Relaxed structures from a DFT study of Zr on W's site in free-standing monolayer 2H-WS2

They can include metastable forms and reference structures, such as a clean host or a free molecule. Learned potentials proposed many of the starting structures, and made any amorphous part.

A slab (S72W35Zr, charge +2), relaxed in r2SCAN+rVV10:
108
Lattice="19.0199 0 0 -9.5099 16.4717 0 0 0 19" pbc="T T F"
S 6.353 1.836 7.936
S 9.511 1.828 7.931
S 12.669 1.835 7.936
S 0.001 1.97 7.939
S 4.765 4.575 7.938
S 7.925 4.578 7.935
S 11.097 4.578 7.935
S 14.257 4.575 7.938
S -1.603 4.651 7.928
S 1.605 4.652 7.928
S -3.172 7.342 7.932
S 0.001 7.346 7.933
S 3.174 7.341 7.932
S 6.348 7.322 7.933
S 9.511 7.313 7.933
S 12.674 7.322 7.933
S -4.74 10.05 7.929
S -1.583 10.071 7.931
S 1.585 10.071 7.931
S 4.743 10.05 7.929
S 7.92 10.056 7.936
S 11.102 10.056 7.936
S -6.303 12.769 7.941
S -3.143 12.798 7.931
S 0.001 12.802 7.93
S 3.145 12.798 7.93
S 6.306 12.77 7.941
S 9.511 12.794 7.946
S -7.798 15.496 7.93
S -4.686 15.53 7.932
S 4.689 15.53 7.932
S 7.801 15.496 7.929
S -1.569 15.552 7.933
S 1.572 15.552 7.933
S 3.159 1.832 7.956
S 15.863 1.832 7.955
W 6.369 0.005 9.5
W 9.511 -0.001 9.5
W 12.653 0.005 9.5
W 4.753 2.737 9.5
W 7.936 2.747 9.5
W 11.086 2.747 9.5
W 14.269 2.737 9.5
W -1.594 2.853 9.5
W 1.596 2.854 9.5
W 0.001 5.525 9.5
W 3.192 5.52 9.5
W 6.343 5.498 9.5
W 9.511 5.487 9.5
W 12.68 5.498 9.5
W 15.83 5.52 9.5
W 4.758 8.233 9.5
W 7.931 8.231 9.5
W 11.091 8.231 9.5
W 14.263 8.233 9.5
W -1.584 8.253 9.5
W 1.586 8.253 9.5
W -6.316 10.951 9.5
W -3.162 10.975 9.5
W 0.001 10.977 9.5
W 3.165 10.975 9.5
W 6.318 10.95 9.5
W 9.511 10.968 9.5
W -7.887 13.683 9.5
W -4.718 13.702 9.5
W -1.568 13.719 9.5
W 1.571 13.719 9.5
W 4.72 13.701 9.5
W 7.891 13.684 9.5
W -6.25 16.43 9.5
W 6.253 16.431 9.5
Zr 9.511 16.454 9.5
S 3.158 1.832 11.044
S 15.863 1.832 11.045
S 6.353 1.836 11.064
S 9.511 1.829 11.069
S 12.669 1.835 11.064
S 0.001 1.97 11.061
S 4.765 4.575 11.062
S 7.925 4.578 11.065
S 11.097 4.578 11.065
S 14.257 4.575 11.062
S -1.603 4.651 11.072
S 1.605 4.652 11.072
S -3.172 7.341 11.068
S 0.001 7.346 11.067
S 3.174 7.341 11.068
S 6.348 7.322 11.067
S 9.511 7.313 11.067
S 12.674 7.322 11.067
S -4.74 10.05 11.071
S -1.583 10.071 11.07
S 1.585 10.071 11.07
S 4.743 10.05 11.071
S 7.92 10.056 11.064
S 11.102 10.056 11.064
S -6.303 12.769 11.059
S -3.143 12.798 11.07
S 0.001 12.801 11.071
S 3.145 12.798 11.07
S 6.306 12.77 11.059
S 9.511 12.794 11.054
S -7.798 15.496 11.07
S -4.686 15.53 11.069
S 4.689 15.53 11.068
S 7.801 15.496 11.071
S -1.569 15.552 11.067
S 1.572 15.552 11.067

A slab (S72W35Zr, charge +2, net moment 2 μB), relaxed in r2SCAN+rVV10:
108
Lattice="19.0199 0 0 -9.5099 16.4717 0 0 0 19" pbc="T T F"
S 6.351 1.835 7.936
S 9.511 1.833 7.932
S 12.672 1.835 7.936
S 0.002 1.97 7.931
S -1.6 4.643 7.932
S 1.603 4.643 7.931
S 4.765 4.581 7.936
S 7.929 4.577 7.935
S 11.094 4.577 7.935
S 14.257 4.582 7.936
S -3.173 7.339 7.932
S 0.002 7.349 7.932
S 3.176 7.339 7.932
S 6.344 7.32 7.932
S 9.511 7.318 7.935
S 12.679 7.32 7.931
S -4.74 10.053 7.932
S -1.578 10.069 7.93
S 1.582 10.069 7.93
S 4.743 10.053 7.932
S 7.926 10.056 7.936
S 11.097 10.056 7.936
S -6.288 12.764 7.931
S -3.144 12.798 7.932
S 0.002 12.806 7.93
S 3.148 12.798 7.932
S 6.291 12.764 7.931
S -7.801 15.486 7.93
S -4.687 15.537 7.931
S 4.69 15.538 7.932
S 7.806 15.487 7.931
S -1.566 15.552 7.932
S 1.568 15.552 7.932
S 3.17 1.829 7.952
S 15.853 1.83 7.952
S 9.512 12.814 7.952
Zr 0.003 -0.001 9.498
W 6.374 0.002 9.5
W 9.511 0.003 9.5
W 12.648 0.002 9.5
W 4.756 2.746 9.499
W 7.933 2.747 9.5
W 11.089 2.747 9.5
W 14.267 2.745 9.499
W -1.596 2.835 9.499
W 1.599 2.836 9.499
W -3.186 5.519 9.499
W 0.002 5.529 9.499
W 3.189 5.518 9.499
W 6.346 5.496 9.5
W 9.511 5.491 9.5
W 12.677 5.496 9.5
W -4.756 8.235 9.5
W 4.759 8.235 9.5
W 7.924 8.23 9.5
W 11.099 8.23 9.5
W -1.585 8.251 9.5
W 1.588 8.251 9.5
W -6.323 10.952 9.5
W -3.156 10.973 9.5
W 0.002 10.981 9.5
W 3.16 10.973 9.5
W 6.327 10.952 9.5
W 9.511 10.982 9.499
W -7.851 13.671 9.499
W -4.72 13.708 9.5
W -1.57 13.721 9.5
W 1.573 13.721 9.5
W 4.724 13.708 9.499
W 7.855 13.671 9.499
W -6.254 16.437 9.499
W 6.258 16.438 9.499
S 3.169 1.829 11.046
S 15.853 1.83 11.046
S 9.512 12.814 11.046
S 6.35 1.835 11.063
S 9.511 1.834 11.068
S 12.672 1.835 11.063
S 0.002 1.969 11.066
S -1.6 4.642 11.067
S 1.603 4.642 11.067
S 4.765 4.581 11.063
S 7.929 4.577 11.065
S 11.094 4.578 11.065
S 14.258 4.581 11.063
S -3.173 7.339 11.068
S 0.002 7.348 11.068
S 3.176 7.339 11.068
S 6.344 7.32 11.068
S 9.511 7.318 11.065
S 12.679 7.32 11.068
S -4.741 10.053 11.068
S -1.579 10.069 11.07
S 1.582 10.069 11.07
S 4.744 10.053 11.068
S 7.926 10.056 11.063
S 11.097 10.056 11.063
S -6.288 12.764 11.067
S -3.145 12.798 11.068
S 0.002 12.806 11.07
S 3.148 12.798 11.068
S 6.292 12.764 11.067
S -7.802 15.487 11.067
S -4.688 15.538 11.067
S 4.691 15.538 11.067
S 7.806 15.487 11.066
S -1.566 15.552 11.068
S 1.569 15.552 11.068

A slab (S72W35Zr), relaxed in r2SCAN+rVV10:
108
Lattice="19.0199 0 0 -9.5099 16.4717 0 0 0 19" pbc="T T F"
S 6.349 1.833 7.939
S 9.512 1.833 7.936
S 12.674 1.833 7.938
S 0.002 1.97 7.937
S -1.599 4.639 7.938
S 1.602 4.638 7.939
S 4.762 4.581 7.939
S 7.929 4.577 7.936
S 11.094 4.577 7.936
S 14.261 4.581 7.938
S -3.172 7.339 7.932
S 0.002 7.348 7.932
S 3.175 7.339 7.932
S 6.344 7.32 7.936
S 9.511 7.319 7.936
S 12.679 7.32 7.936
S -4.74 10.054 7.932
S -1.579 10.069 7.932
S 1.582 10.069 7.933
S 4.743 10.054 7.932
S 7.925 10.059 7.938
S 11.098 10.059 7.938
S -6.292 12.767 7.938
S -3.145 12.798 7.932
S 0.002 12.807 7.932
S 3.148 12.798 7.932
S 6.295 12.767 7.939
S -7.803 15.487 7.937
S -4.692 15.539 7.939
S 4.695 15.539 7.939
S 7.806 15.487 7.937
S -1.566 15.551 7.932
S 1.569 15.551 7.932
S 3.172 1.831 7.953
S 15.851 1.831 7.954
S 9.512 12.811 7.953
Zr 0.002 0 9.503
W 6.377 -0.001 9.5
W 9.512 0 9.5
W 12.647 -0.001 9.5
W 4.758 2.747 9.501
W 7.93 2.749 9.5
W 11.093 2.749 9.5
W 14.265 2.747 9.501
W -1.596 2.822 9.501
W 1.599 2.822 9.502
W -3.184 5.522 9.5
W 0.001 5.534 9.501
W 3.187 5.522 9.501
W 6.346 5.493 9.5
W 9.511 5.491 9.5
W 12.677 5.492 9.5
W -4.753 8.236 9.5
W -1.584 8.249 9.5
W 1.587 8.249 9.5
W 4.756 8.236 9.5
W 7.927 8.232 9.5
W 11.096 8.232 9.5
W -6.319 10.952 9.5
W -3.158 10.974 9.5
W 0.002 10.982 9.499
W 3.161 10.974 9.5
W 6.322 10.952 9.5
W 9.511 10.98 9.5
W -7.864 13.678 9.501
W -4.716 13.705 9.5
W -1.572 13.721 9.5
W 1.575 13.721 9.5
W 4.719 13.705 9.501
W 7.867 13.678 9.501
W -6.266 16.445 9.501
W 6.269 16.445 9.502
S 3.173 1.831 11.049
S 15.851 1.831 11.049
S 9.512 12.81 11.049
S 6.35 1.833 11.062
S 9.512 1.833 11.064
S 12.673 1.833 11.062
S 0.001 1.971 11.067
S -1.599 4.64 11.063
S 1.602 4.639 11.063
S 4.763 4.582 11.062
S 7.929 4.577 11.064
S 11.094 4.577 11.063
S 14.26 4.582 11.062
S -3.172 7.34 11.067
S 0.001 7.349 11.068
S 3.175 7.34 11.068
S 6.344 7.32 11.064
S 9.512 7.318 11.063
S 12.679 7.32 11.063
S -4.739 10.054 11.067
S -1.579 10.069 11.067
S 1.582 10.069 11.067
S 4.742 10.054 11.068
S 7.925 10.058 11.062
S 11.098 10.058 11.062
S -6.291 12.766 11.063
S -3.144 12.798 11.068
S 0.002 12.806 11.067
S 3.147 12.798 11.068
S 6.294 12.767 11.063
S -7.802 15.487 11.067
S -4.691 15.539 11.063
S 4.693 15.539 11.063
S 7.805 15.487 11.067
S -1.565 15.551 11.068
S 1.569 15.551 11.068

A slab (S72W35Zr, net moment 2 μB), relaxed in r2SCAN+rVV10:
108
Lattice="19.0199 0 0 -9.5099 16.4717 0 0 0 19" pbc="T T F"
S 3.182 1.836 7.942
S 6.349 1.832 7.938
S 9.51 1.833 7.936
S 12.676 1.834 7.939
S -0.006 1.958 7.913
S -1.595 4.632 7.931
S 1.6 4.615 7.939
S 4.762 4.582 7.938
S 7.929 4.577 7.936
S 11.094 4.576 7.938
S 14.26 4.581 7.936
S -3.171 7.334 7.935
S 0.002 7.341 7.933
S 3.174 7.334 7.933
S 6.343 7.319 7.936
S 9.511 7.32 7.938
S 12.681 7.321 7.936
S -4.743 10.057 7.935
S -1.579 10.069 7.933
S 1.582 10.067 7.934
S 4.744 10.055 7.934
S 7.927 10.06 7.939
S 11.097 10.059 7.937
S -6.294 12.773 7.93
S -3.151 12.802 7.934
S 0 12.808 7.934
S 3.152 12.801 7.935
S 6.296 12.77 7.927
S -7.816 15.486 7.912
S -4.712 15.549 7.939
S 4.698 15.539 7.928
S 7.814 15.492 7.92
S -1.571 15.553 7.933
S 1.57 15.552 7.934
S 15.853 1.825 7.955
S 9.508 12.818 7.956
Zr 0.014 0.006 9.5
W 3.221 -0.001 9.5
W 9.51 0.001 9.501
W 4.762 2.75 9.5
W 7.929 2.749 9.501
W 11.092 2.746 9.501
W -1.587 2.825 9.5
W 1.607 2.788 9.5
W 14.265 2.75 9.5
W -3.181 5.512 9.5
W 0.001 5.523 9.5
W 3.182 5.516 9.5
W 6.346 5.492 9.501
W 9.512 5.491 9.501
W 12.678 5.494 9.501
W -4.753 8.236 9.501
W -1.583 8.247 9.501
W 1.588 8.244 9.501
W 4.756 8.235 9.501
W 7.924 8.233 9.501
W 11.098 8.233 9.501
W -6.327 10.96 9.501
W -3.158 10.976 9.501
W 0.002 10.982 9.501
W 3.161 10.974 9.501
W 6.326 10.96 9.5
W 9.514 10.979 9.5
W -7.853 13.682 9.5
W -4.726 13.711 9.5
W -1.576 13.724 9.501
W 1.574 13.722 9.5
W 4.73 13.712 9.5
W 7.852 13.672 9.5
W 6.258 16.439 9.5
W -3.141 16.468 9.501
W 3.144 16.469 9.5
S 15.854 1.825 11.045
S 9.508 12.819 11.044
S 3.181 1.836 11.059
S 6.349 1.832 11.063
S 9.51 1.833 11.065
S 12.676 1.834 11.062
S -0.006 1.957 11.087
S -1.595 4.631 11.069
S 1.6 4.615 11.061
S 4.761 4.582 11.063
S 7.929 4.577 11.065
S 11.094 4.576 11.063
S 14.26 4.581 11.065
S -3.171 7.334 11.066
S 0.002 7.341 11.068
S 3.174 7.334 11.068
S 6.342 7.319 11.065
S 9.511 7.32 11.063
S 12.681 7.321 11.065
S -4.743 10.058 11.066
S -1.579 10.069 11.068
S 1.582 10.067 11.067
S 4.744 10.055 11.067
S 7.927 10.06 11.062
S 11.097 10.059 11.064
S -6.294 12.774 11.07
S -3.151 12.802 11.068
S 0 12.808 11.067
S 3.152 12.801 11.066
S 6.296 12.77 11.073
S -7.816 15.486 11.088
S -4.712 15.549 11.062
S 4.699 15.539 11.072
S 7.815 15.492 11.079
S -1.571 15.553 11.068
S 1.57 15.552 11.067

A slab (S72W35Zr, charge +1, net moment 1 μB), relaxed in r2SCAN+rVV10:
108
Lattice="19.0199 0 0 -9.5099 16.4717 0 0 0 19" pbc="T T F"
S 6.35 1.835 7.938
S 9.514 1.833 7.936
S 12.673 1.832 7.94
S 0.003 1.965 7.927
S -1.6 4.636 7.935
S 1.601 4.638 7.93
S 4.765 4.581 7.936
S 7.93 4.575 7.938
S 11.094 4.577 7.939
S 14.259 4.58 7.94
S -3.174 7.338 7.935
S 0.002 7.346 7.934
S 3.176 7.336 7.934
S 6.343 7.32 7.936
S 9.513 7.317 7.939
S 12.679 7.317 7.937
S -4.741 10.053 7.935
S -1.579 10.067 7.935
S 1.581 10.069 7.934
S 4.745 10.054 7.936
S 7.925 10.055 7.939
S 11.096 10.056 7.94
S -6.291 12.764 7.932
S -3.147 12.798 7.936
S 0.003 12.806 7.935
S 3.149 12.797 7.936
S 6.294 12.767 7.934
S -7.803 15.486 7.925
S -4.689 15.537 7.93
S 4.695 15.539 7.937
S 7.81 15.486 7.929
S -1.566 15.551 7.935
S 1.569 15.552 7.936
S 3.172 1.825 7.952
S 15.85 1.83 7.954
S 9.515 12.812 7.954
W 6.372 -0.001 9.501
W 9.511 0.002 9.503
W 12.649 0 9.504
W 4.758 2.747 9.5
W 7.933 2.746 9.502
W 11.092 2.747 9.504
W 14.263 2.746 9.503
W -1.597 2.826 9.501
W 1.597 2.83 9.499
W -3.185 5.518 9.502
W 0.003 5.527 9.5
W 3.187 5.514 9.5
W 6.346 5.494 9.501
W 9.511 5.49 9.503
W 12.677 5.492 9.504
W -1.585 8.247 9.502
W 1.588 8.249 9.502
W 4.757 8.235 9.502
W 7.925 8.229 9.503
W 11.099 8.229 9.503
W 14.264 8.234 9.503
W -6.323 10.954 9.503
W -3.158 10.972 9.503
W 0.001 10.981 9.503
W 3.161 10.972 9.503
W 6.328 10.954 9.503
W 9.51 10.977 9.503
W -7.853 13.667 9.501
W -4.724 13.709 9.502
W -1.571 13.721 9.503
W 1.576 13.721 9.504
W 4.725 13.706 9.503
W 7.858 13.675 9.502
W -6.252 16.439 9.5
W 6.265 16.441 9.502
Zr -9.501 16.467 9.499
S 3.171 1.825 11.046
S 15.852 1.83 11.05
S 9.516 12.813 11.049
S 6.348 1.835 11.063
S 9.512 1.833 11.069
S 12.673 1.833 11.067
S 0.004 1.964 11.072
S -1.598 4.636 11.067
S 1.601 4.637 11.069
S 4.764 4.58 11.064
S 7.928 4.575 11.066
S 11.093 4.577 11.068
S 14.26 4.58 11.066
S -3.173 7.337 11.07
S 0.003 7.345 11.069
S 3.176 7.334 11.068
S 6.343 7.319 11.068
S 9.512 7.317 11.067
S 12.679 7.317 11.07
S -4.741 10.053 11.07
S -1.579 10.067 11.071
S 1.581 10.068 11.071
S 4.745 10.053 11.07
S 7.925 10.055 11.067
S 11.096 10.056 11.065
S -6.291 12.765 11.071
S -3.149 12.799 11.069
S 0.002 12.806 11.071
S 3.15 12.797 11.071
S 6.295 12.767 11.071
S -7.803 15.487 11.075
S -4.69 15.538 11.071
S 4.697 15.539 11.069
S 7.812 15.488 11.074
S -1.567 15.551 11.07
S 1.569 15.552 11.071

A slab (S72W35Zr, charge +1, net moment 3 μB), relaxed in r2SCAN+rVV10:
108
Lattice="19.0199 0 0 -9.5099 16.4717 0 0 0 19" pbc="T T F"
S 6.348 1.834 7.935
S 9.51 1.832 7.931
S 12.673 1.834 7.934
S 0.001 1.96 7.916
S -1.599 4.632 7.927
S 1.599 4.632 7.927
S 4.762 4.579 7.935
S 7.927 4.576 7.934
S 11.093 4.576 7.934
S 14.258 4.58 7.934
S -3.174 7.334 7.932
S 0 7.341 7.933
S 3.174 7.334 7.932
S 6.342 7.319 7.931
S 9.51 7.317 7.934
S 12.678 7.319 7.931
S -4.745 10.055 7.931
S -1.581 10.067 7.93
S 1.581 10.067 7.93
S 4.745 10.055 7.932
S 7.925 10.057 7.935
S 11.095 10.057 7.934
S -6.298 12.771 7.926
S -3.152 12.8 7.933
S 0 12.806 7.93
S 3.152 12.8 7.933
S 6.298 12.771 7.926
S -7.812 15.491 7.916
S -4.699 15.539 7.927
S 4.7 15.539 7.926
S 7.813 15.492 7.915
S -1.571 15.552 7.932
S 1.571 15.552 7.931
S 3.167 1.828 7.953
S 15.853 1.828 7.952
S 9.51 12.814 7.951
Zr 0.001 -0.001 9.5
W 6.366 0 9.499
W 9.51 0.002 9.498
W 12.655 0 9.498
W 4.759 2.747 9.499
W 7.931 2.745 9.498
W 11.089 2.745 9.498
W 14.261 2.747 9.498
W -1.597 2.831 9.5
W 1.597 2.831 9.5
W -3.183 5.512 9.499
W 0 5.518 9.5
W 3.183 5.512 9.499
W 6.344 5.494 9.498
W 9.51 5.49 9.498
W 12.676 5.494 9.498
W -1.587 8.247 9.499
W 1.587 8.247 9.499
W 4.757 8.234 9.499
W 7.923 8.23 9.498
W 11.097 8.23 9.498
W 14.262 8.234 9.498
W -6.328 10.959 9.498
W -3.16 10.973 9.498
W 0 10.98 9.498
W 3.16 10.973 9.498
W 6.328 10.958 9.498
W 9.51 10.976 9.499
W -7.857 13.673 9.499
W -4.731 13.712 9.499
W -1.573 13.721 9.498
W 1.574 13.721 9.498
W 4.73 13.712 9.498
W 7.857 13.673 9.5
W -6.259 16.439 9.5
W 6.26 16.439 9.499
S 3.168 1.828 11.047
S 15.852 1.828 11.047
S 9.51 12.813 11.047
S 6.348 1.834 11.063
S 9.51 1.832 11.065
S 12.672 1.834 11.062
S 0 1.96 11.084
S -1.599 4.632 11.072
S 1.599 4.632 11.072
S 4.763 4.58 11.063
S 7.928 4.576 11.062
S 11.093 4.576 11.061
S 14.257 4.58 11.062
S -3.175 7.335 11.065
S 0 7.341 11.065
S 3.174 7.335 11.065
S 6.342 7.319 11.065
S 9.51 7.317 11.062
S 12.678 7.319 11.065
S -4.745 10.055 11.064
S -1.581 10.068 11.067
S 1.581 10.068 11.067
S 4.745 10.055 11.065
S 7.925 10.056 11.062
S 11.095 10.056 11.062
S -6.297 12.771 11.071
S -3.152 12.8 11.064
S 0 12.806 11.067
S 3.152 12.8 11.064
S 6.297 12.77 11.071
S -7.811 15.491 11.084
S -4.698 15.539 11.072
S 4.699 15.539 11.071
S 7.812 15.491 11.084
S -1.57 15.552 11.065
S 1.571 15.552 11.064

A slab (S72W35Zr, charge +1, net moment 1 μB), relaxed in HSE06:
108
Lattice="18.9535 0 0 -9.4768 16.4142 0 0 0 19" pbc="T T F"
S 6.327 1.829 7.942
S 9.478 1.827 7.939
S 12.627 1.827 7.941
S 0.002 1.961 7.93
S -1.594 4.623 7.935
S 1.594 4.623 7.932
S 4.747 4.565 7.94
S 7.901 4.56 7.941
S 11.054 4.561 7.941
S 14.208 4.565 7.941
S -3.164 7.312 7.938
S 0.001 7.32 7.938
S 3.164 7.31 7.938
S 6.32 7.294 7.939
S 9.478 7.292 7.941
S 12.634 7.292 7.939
S -4.726 10.018 7.938
S -1.575 10.032 7.937
S 1.575 10.033 7.937
S 4.728 10.019 7.938
S 7.896 10.02 7.94
S 11.056 10.02 7.943
S -6.267 12.72 7.931
S 6.27 12.722 7.933
S -3.138 12.754 7.939
S 0.001 12.762 7.937
S 3.138 12.753 7.938
S -7.774 15.431 7.928
S 7.78 15.433 7.93
S -4.672 15.482 7.931
S -1.562 15.498 7.938
S 1.563 15.498 7.938
S 4.676 15.484 7.935
S 3.16 1.818 7.959
S 15.795 1.824 7.958
S 9.482 12.768 7.959
W 6.348 -0.001 9.5
W 9.477 0.003 9.501
W 12.605 0 9.5
W 4.743 2.74 9.5
W 7.904 2.737 9.501
W 11.052 2.738 9.501
W 14.211 2.738 9.5
W -1.593 2.825 9.5
W 1.591 2.828 9.5
W -3.174 5.498 9.5
W 0.002 5.507 9.5
W 3.175 5.495 9.5
W 6.322 5.475 9.5
W 9.477 5.471 9.501
W 12.632 5.474 9.501
W -1.581 8.219 9.501
W 1.582 8.22 9.5
W 4.74 8.206 9.5
W 7.897 8.201 9.501
W 11.059 8.2 9.501
W 14.213 8.206 9.501
W -6.302 10.918 9.501
W -3.148 10.934 9.501
W 0 10.943 9.501
W 3.149 10.934 9.5
W 6.305 10.917 9.5
W 9.475 10.937 9.5
W -7.819 13.613 9.5
W 7.823 13.623 9.5
W -4.71 13.662 9.5
W -1.566 13.674 9.501
W 1.569 13.674 9.5
W 4.709 13.66 9.5
Zr -9.467 16.409 9.5
W -6.221 16.379 9.5
W 6.235 16.381 9.499
S 3.16 1.818 11.04
S 15.795 1.823 11.041
S 9.482 12.768 11.041
S 6.327 1.829 11.059
S 9.478 1.827 11.062
S 12.627 1.827 11.059
S 0.002 1.96 11.069
S -1.594 4.622 11.065
S 1.594 4.623 11.067
S 4.747 4.565 11.06
S 7.9 4.56 11.06
S 11.054 4.561 11.06
S 14.208 4.565 11.06
S -3.164 7.311 11.063
S 0.001 7.32 11.063
S 3.164 7.31 11.062
S 6.32 7.294 11.062
S 9.478 7.292 11.06
S 12.634 7.292 11.063
S -4.726 10.018 11.063
S -1.575 10.032 11.064
S 1.575 10.033 11.064
S 4.728 10.019 11.062
S 7.896 10.02 11.06
S 11.056 10.021 11.059
S -6.267 12.72 11.07
S 6.271 12.723 11.067
S -3.138 12.754 11.062
S 0.001 12.762 11.064
S 3.138 12.753 11.063
S -7.774 15.431 11.072
S 7.78 15.433 11.069
S -4.672 15.482 11.07
S -1.562 15.498 11.063
S 1.563 15.498 11.063
S 4.677 15.484 11.064

A slab (S72W35Zr, charge +1, net moment 3 μB), relaxed in HSE06:
108
Lattice="18.9535 0 0 -9.4768 16.4142 0 0 0 19" pbc="T T F"
S 6.326 1.828 7.94
S 9.477 1.826 7.937
S 12.627 1.828 7.94
S 0 1.957 7.921
S -1.593 4.619 7.929
S 1.593 4.619 7.929
S 4.746 4.564 7.94
S 7.9 4.561 7.94
S 11.054 4.561 7.94
S 14.207 4.565 7.94
S -3.163 7.309 7.938
S 0 7.317 7.939
S 3.164 7.309 7.938
S 6.32 7.294 7.937
S 9.477 7.292 7.94
S 12.633 7.294 7.937
S -4.728 10.02 7.938
S -1.575 10.033 7.936
S 1.576 10.033 7.936
S 4.729 10.02 7.938
S 7.897 10.021 7.94
S 11.057 10.021 7.94
S -6.272 12.725 7.929
S 6.273 12.725 7.929
S -3.14 12.756 7.939
S 0 12.762 7.936
S 3.14 12.756 7.938
S -7.781 15.435 7.922
S 7.782 15.436 7.921
S -4.679 15.484 7.929
S -1.565 15.499 7.938
S 1.565 15.499 7.938
S 4.68 15.484 7.929
S 3.157 1.822 7.96
S 15.797 1.822 7.96
S 9.477 12.769 7.96
Zr 0.001 0 9.5
W 6.343 0 9.5
W 9.477 0.003 9.499
W 12.611 0 9.499
W 4.745 2.739 9.5
W 7.903 2.737 9.499
W 11.05 2.737 9.499
W 14.209 2.739 9.499
W -1.592 2.831 9.5
W 1.593 2.831 9.5
W -3.171 5.493 9.499
W 0 5.5 9.5
W 3.171 5.493 9.5
W 6.321 5.476 9.5
W 9.477 5.471 9.499
W 12.632 5.476 9.499
W -1.582 8.219 9.5
W 1.582 8.219 9.5
W 4.741 8.205 9.5
W 7.895 8.202 9.5
W 11.058 8.202 9.499
W 14.212 8.205 9.499
W -6.306 10.921 9.5
W -3.149 10.935 9.499
W 0 10.943 9.499
W 3.15 10.935 9.499
W 6.306 10.921 9.5
W 9.477 10.935 9.5
W -7.821 13.619 9.5
W 7.822 13.62 9.5
W -4.714 13.664 9.5
W -1.568 13.674 9.499
W 1.568 13.674 9.499
W 4.714 13.664 9.499
W -6.229 16.378 9.5
W 6.229 16.378 9.499
S 3.157 1.822 11.04
S 15.797 1.822 11.039
S 9.477 12.769 11.04
S 6.326 1.828 11.059
S 9.477 1.826 11.062
S 12.627 1.828 11.059
S 0 1.957 11.079
S -1.593 4.62 11.07
S 1.593 4.619 11.07
S 4.747 4.564 11.059
S 7.9 4.561 11.059
S 11.054 4.561 11.058
S 14.207 4.565 11.059
S -3.163 7.309 11.061
S 0 7.317 11.061
S 3.164 7.309 11.061
S 6.32 7.294 11.062
S 9.477 7.292 11.059
S 12.633 7.294 11.062
S -4.728 10.02 11.061
S -1.575 10.033 11.063
S 1.576 10.033 11.063
S 4.729 10.02 11.061
S 7.897 10.021 11.059
S 11.057 10.021 11.059
S -6.272 12.725 11.07
S 6.273 12.725 11.07
S -3.14 12.756 11.06
S 0 12.762 11.063
S 3.14 12.756 11.06
S -7.781 15.435 11.079
S 7.782 15.436 11.078
S -4.679 15.484 11.071
S -1.564 15.499 11.061
S 1.565 15.499 11.061
S 4.68 15.484 11.07

A slab (S72W35Zr, charge +1, net moment 1 μB), relaxed in HSE06:
108
Lattice="18.9535 0 0 -9.4768 16.4142 0 0 0 19" pbc="T T F"
S 6.327 1.827 7.94
S 9.477 1.826 7.937
S 12.626 1.827 7.937
S 0.001 1.963 7.928
S -1.594 4.624 7.93
S 1.595 4.624 7.931
S 4.748 4.563 7.942
S 7.9 4.561 7.94
S 11.054 4.561 7.939
S 14.207 4.564 7.94
S -3.163 7.311 7.937
S 0.001 7.317 7.939
S 3.165 7.31 7.938
S 6.322 7.293 7.938
S 9.477 7.291 7.94
S 12.633 7.294 7.937
S -4.726 10.017 7.937
S -1.575 10.032 7.936
S 1.577 10.032 7.936
S 4.727 10.017 7.937
S 7.896 10.02 7.94
S 11.058 10.021 7.94
S -6.27 12.721 7.935
S 6.272 12.721 7.933
S -3.136 12.754 7.937
S 0.001 12.76 7.935
S 3.138 12.753 7.936
S -7.776 15.434 7.932
S 7.78 15.434 7.929
S -4.675 15.482 7.933
S -1.564 15.498 7.937
S 1.564 15.498 7.936
S 4.677 15.482 7.93
S 3.155 1.825 7.961
S 15.8 1.826 7.958
S 9.478 12.766 7.958
Zr 0.002 0.008 9.5
W 6.347 0 9.5
W 9.478 0.001 9.498
W 12.609 0.001 9.497
W 4.745 2.736 9.501
W 7.903 2.737 9.5
W 11.052 2.737 9.498
W 14.21 2.736 9.497
W -1.596 2.834 9.499
W 1.597 2.834 9.501
W -3.172 5.496 9.499
W 0.001 5.502 9.5
W 3.173 5.495 9.501
W 6.323 5.475 9.5
W 9.477 5.47 9.499
W 12.632 5.476 9.498
W -1.581 8.219 9.499
W 1.583 8.219 9.5
W 4.741 8.204 9.5
W 7.898 8.202 9.5
W 11.057 8.201 9.499
W 14.213 8.204 9.499
W -6.302 10.915 9.5
W -3.149 10.934 9.499
W 0.001 10.941 9.499
W 3.15 10.935 9.499
W 6.303 10.915 9.499
W 9.477 10.937 9.5
W -7.825 13.62 9.5
W 7.827 13.621 9.499
W -4.706 13.661 9.5
W -1.566 13.673 9.499
W 1.568 13.673 9.498
W 4.708 13.661 9.498
W -6.23 16.376 9.501
W 6.233 16.376 9.497
S 3.155 1.825 11.041
S 15.799 1.825 11.038
S 9.477 12.766 11.041
S 6.329 1.827 11.06
S 9.478 1.825 11.06
S 12.627 1.827 11.057
S 0 1.963 11.072
S -1.595 4.624 11.069
S 1.595 4.624 11.07
S 4.748 4.563 11.059
S 7.901 4.561 11.059
S 11.055 4.561 11.058
S 14.207 4.563 11.056
S -3.163 7.31 11.061
S 0 7.318 11.061
S 3.164 7.311 11.063
S 6.322 7.294 11.062
S 9.478 7.291 11.059
S 12.633 7.293 11.061
S -4.726 10.017 11.062
S -1.575 10.033 11.063
S 1.577 10.033 11.063
S 4.727 10.018 11.062
S 7.896 10.021 11.059
S 11.058 10.021 11.059
S -6.27 12.721 11.065
S 6.271 12.722 11.064
S -3.136 12.753 11.062
S 0.001 12.761 11.062
S 3.138 12.754 11.061
S -7.777 15.433 11.069
S 7.779 15.434 11.068
S -4.674 15.481 11.069
S -1.562 15.498 11.061
S 1.565 15.498 11.06
S 4.677 15.483 11.065
